Relaxed structures: Fd-3m ZnCr2O4(100) on Fd-3m C(100)

1 cell of ZnCr2O4(100) on 5 of C(100), with [01-1] along [01-3]; the film is strained by −3.5% and −4.6% in the plane and +4.9% along its normal. The learned potential PET-MAD placed the film on the substrate, for up to three pairs of terminations. DFT then relaxed up to 6 Å on each side of the interface, with the rest of the substrate held and the rest of the film rigid, and the same atoms of each slab alone.

The interface (80 C, 18 Cr, 10 H, 36 O and 9 Zn atoms), relaxed in r2SCAN+rVV10:
153
Lattice="2.5165 5.0329 0 -5.0329 2.5165 0 0 0 50.4" pbc="T T F"
H -0.246 1.26 7.488
H -2.762 3.776 7.488
H -0.246 3.776 7.488
H -2.762 6.292 7.488
H -0.246 6.293 7.488
H -1.362 1.256 8.253
H -3.878 3.772 8.253
H -1.362 3.772 8.253
H 1.154 3.772 8.253
H -1.362 6.288 8.253
C -2.368 1.259 8.505
C 0.148 1.259 8.505
C -2.368 3.776 8.505
C 0.148 3.776 8.505
C -2.368 6.292 8.505
C -2.522 2.517 9.34
C -0.005 2.517 9.34
C -2.522 5.034 9.34
C -0.005 5.033 9.34
C 2.511 5.034 9.34
C -3.776 2.517 10.239
C -1.26 2.517 10.239
C 1.256 2.517 10.239
C -1.26 5.033 10.239
C 1.256 5.033 10.239
C -1.258 1.258 11.122
C -3.774 3.774 11.122
C -1.258 3.775 11.122
C 1.259 3.775 11.122
C -1.258 6.291 11.122
C -2.517 1.258 12.01
C 0 1.258 12.01
C -2.517 3.774 12.01
C 0 3.774 12.01
C -2.517 6.291 12.01
C 0 0 12.896
C -2.517 2.517 12.896
C 0 2.517 12.896
C -2.517 5.033 12.896
C 0 5.033 12.896
C -3.775 2.517 13.786
C -1.258 2.517 13.786
C 1.258 2.517 13.786
C -1.258 5.033 13.786
C 1.258 5.033 13.786
C -1.258 1.258 14.675
C -3.775 3.775 14.675
C -1.258 3.775 14.675
C 1.258 3.775 14.675
C -1.258 6.291 14.675
C -2.516 1.258 15.565
C 0 1.258 15.565
C -2.517 3.775 15.565
C 0 3.775 15.565
C -2.517 6.291 15.565
C 0 0 16.455
C -2.517 2.517 16.455
C 0 2.517 16.455
C -2.517 5.033 16.455
C 0 5.033 16.455
C -3.775 2.517 17.344
C -1.258 2.517 17.344
C 1.258 2.517 17.344
C -1.258 5.033 17.344
C 1.258 5.033 17.344
C -1.26 1.257 18.239
C -3.778 3.774 18.224
C -1.258 3.764 18.239
C 1.256 3.788 18.24
C -1.258 6.292 18.227
C 0.005 1.278 19.124
C -2.524 3.757 19.103
C -2.507 6.313 19.104
C -0.008 6.269 19.133
C -0.001 3.78 19.157
C -2.508 5.034 19.927
C 0.018 0.063 20.009
C -2.546 2.46 20.007
C 0.019 2.523 20.043
C -0.03 5.028 20.073
C -1.282 2.525 20.916
C -3.676 5.034 20.873
C -1.361 5.032 20.931
C 1.298 5.034 20.923
C -3.783 2.51 20.974
C -1.361 1.262 21.725
C 1.651 3.781 21.717
C -3.319 3.785 21.77
C -1.628 3.781 21.764
C -1.754 6.281 21.813
O -1.725 1.294 22.896
Cr 0.118 3.156 22.901
O -3.925 3.977 23.005
Zn -1.479 5.853 23.768
O 0.34 3.212 24.788
Cr -3.958 3.869 25.001
O -0.743 0.86 25.083
Cr -1.488 2.572 25.114
O -2.087 4.51 25.138
O -3.335 2.02 25.206
Zn 1.018 4.511 26.084
O -1.534 2.7 27.021
O -3.909 3.906 26.987
Cr -3.376 2.022 27.193
Cr -2.095 4.569 27.157
O -0.268 5.196 27.365
O -2.688 6.412 27.361
Zn -0.195 2.009 28.254
O -3.399 1.962 29.184
O -2.086 4.611 29.183
Cr -0.226 5.173 29.337
Cr -2.743 6.432 29.337
O -0.883 0.703 29.491
O 0.431 3.352 29.49
Zn -2.741 3.285 30.432
O -0.152 5.158 31.369
O -2.817 6.447 31.37
Cr -0.855 0.769 31.524
Cr 0.403 3.285 31.524
O -1.41 2.642 31.68
O -4.075 3.93 31.68
Zn -1.484 5.801 32.617
O -0.828 0.836 33.558
O 0.376 3.22 33.559
Cr -1.485 2.657 33.712
Cr -4.001 3.915 33.712
O -3.344 2.094 33.865
O -2.141 4.478 33.866
Zn 1.033 4.544 34.807
O -1.559 2.672 35.745
O -3.926 3.9 35.744
Cr -3.372 2.027 35.899
Cr -2.113 4.544 35.899
O -0.301 5.188 36.055
O -2.668 6.417 36.055
Zn -0.195 2.089 36.988
O -3.395 1.941 37.941
O -2.083 4.611 37.934
Cr -0.243 5.142 38.072
Cr -2.753 6.439 38.085
O -0.935 0.742 38.181
O 0.439 3.386 38.266
Zn -2.601 3.224 39.187
O -2.768 6.576 40.031
Cr -0.856 0.897 40.096
O -4.05 3.88 40.356
O -0.088 5.166 40.362
O -1.262 2.679 40.524
Cr 0.55 3.32 40.537
Zn -1.54 6.006 41.484
Cr -3.42 3.718 42.193
O -3.413 5.479 42.258
O -3.426 2.134 42.821

The strained slab of Fd-3m ZnCr2O4(100) alone (18 Cr, 36 O and 9 Zn atoms), relaxed in r2SCAN+rVV10:
63
Lattice="2.5165 5.0329 0 -5.0329 2.5165 0 0 0 33.6" pbc="T T F"
O -0.203 5.24 6.832
O -3.413 5.157 7.333
Cr 1.015 4.333 7.65
Zn -1.531 5.867 7.966
O -0.81 1.04 8.863
Cr -3.95 4.239 9.053
O -3.345 2.307 9.242
Cr -1.463 2.826 9.258
O 0.36 3.531 9.253
O -2.094 4.671 9.455
Zn 1.107 4.968 10.368
O -3.998 4.064 11.127
O -1.575 2.831 11.175
Cr -3.422 2.226 11.323
Cr -2.158 4.721 11.372
O -2.714 6.597 11.55
O -0.328 5.403 11.556
Zn -0.211 2.22 12.438
O -3.434 2.168 13.368
O -2.121 4.818 13.367
Cr -0.261 5.38 13.521
Cr -2.778 6.639 13.521
O -0.918 0.91 13.675
O 0.396 3.559 13.675
Zn -2.777 3.492 14.616
O -0.187 5.365 15.553
O -2.852 6.653 15.554
Cr -0.89 0.976 15.708
Cr 0.368 3.492 15.709
O -1.445 2.849 15.864
O -4.11 4.137 15.864
Zn -1.519 6.008 16.802
O -0.863 1.043 17.742
O 0.341 3.427 17.743
Cr -1.52 2.864 17.896
Cr -4.036 4.122 17.896
O -3.379 2.3 18.05
O -2.176 4.685 18.05
Zn 0.998 4.75 18.991
O -1.594 2.879 19.929
O -3.961 4.107 19.928
Cr -3.406 2.234 20.084
Cr -2.148 4.751 20.083
O -0.336 5.395 20.239
O -2.703 6.623 20.239
Zn -0.23 2.296 21.173
O -3.429 2.148 22.126
O -2.118 4.818 22.118
Cr -0.278 5.349 22.256
Cr -2.788 6.646 22.269
O -0.97 0.948 22.366
O 0.404 3.592 22.451
Zn -2.636 3.43 23.371
O -2.803 6.783 24.215
Cr -0.891 1.104 24.28
O -4.085 4.087 24.54
O -0.123 5.373 24.547
O -1.297 2.886 24.708
Cr 0.515 3.526 24.721
Zn -1.575 6.213 25.669
O 1.585 3.17 26.442
Cr -3.455 3.925 26.377
O -3.461 2.34 27.005

The strained slab of Fd-3m ZnCr2O4(100) alone (18 Cr, 36 O and 9 Zn atoms), relaxed in r2SCAN+rVV10:
63
Lattice="2.5165 5.0329 0 -5.0329 2.5165 0 0 0 33.6" pbc="T T F"
O -1.004 5.892 6.833
O 0.818 3.293 7.333
Cr 0.213 4.985 7.65
Zn -2.333 6.519 7.966
O -1.611 1.691 8.864
Cr 0.281 2.374 9.054
O -4.147 2.958 9.243
Cr -2.264 3.477 9.258
O -0.442 4.183 9.253
O -2.896 5.323 9.455
Zn 0.305 5.619 10.369
O 0.233 2.2 11.127
O -2.377 3.483 11.175
Cr -4.224 2.877 11.323
Cr -2.96 5.373 11.372
O 1.517 4.733 11.55
O -1.13 6.055 11.556
Zn -1.013 2.872 12.438
O -4.236 2.82 13.368
O -2.923 5.47 13.367
Cr 1.453 4.774 13.522
Cr -1.063 6.032 13.521
O -1.72 1.562 13.676
O -0.406 4.211 13.675
Zn -3.578 4.144 14.617
O 1.379 4.789 15.554
O -0.989 6.017 15.554
Cr -1.692 1.628 15.709
Cr -0.434 4.144 15.709
O 0.121 2.272 15.864
O -2.247 3.501 15.864
Zn -2.321 6.66 16.802
O -1.664 1.695 17.742
O -0.461 4.079 17.743
Cr 0.195 2.257 17.896
Cr -2.322 3.516 17.897
O -4.181 2.952 18.05
O -2.978 5.337 18.05
Zn 0.196 5.402 18.992
O 0.27 2.242 19.929
O -2.396 3.531 19.929
Cr -4.208 2.886 20.084
Cr -2.95 5.402 20.084
O 1.528 4.759 20.239
O -1.137 6.047 20.239
Zn -1.094 2.821 21.173
O -4.239 2.818 22.119
O -2.901 5.474 22.125
Cr 1.443 4.78 22.27
Cr -1.051 6.059 22.258
O -0.46 4.223 22.365
O -1.752 1.539 22.452
Zn -3.444 4.067 23.37
O 1.323 4.707 24.215
Cr -0.535 4.068 24.28
O 0.194 2.316 24.54
O -0.977 5.924 24.546
Cr -1.633 1.491 24.721
O -2.205 3.325 24.708
Zn -2.521 6.579 25.671
O -0.71 0.85 26.441
Cr 0.7 1.906 26.376
O -3.067 5.375 27.005
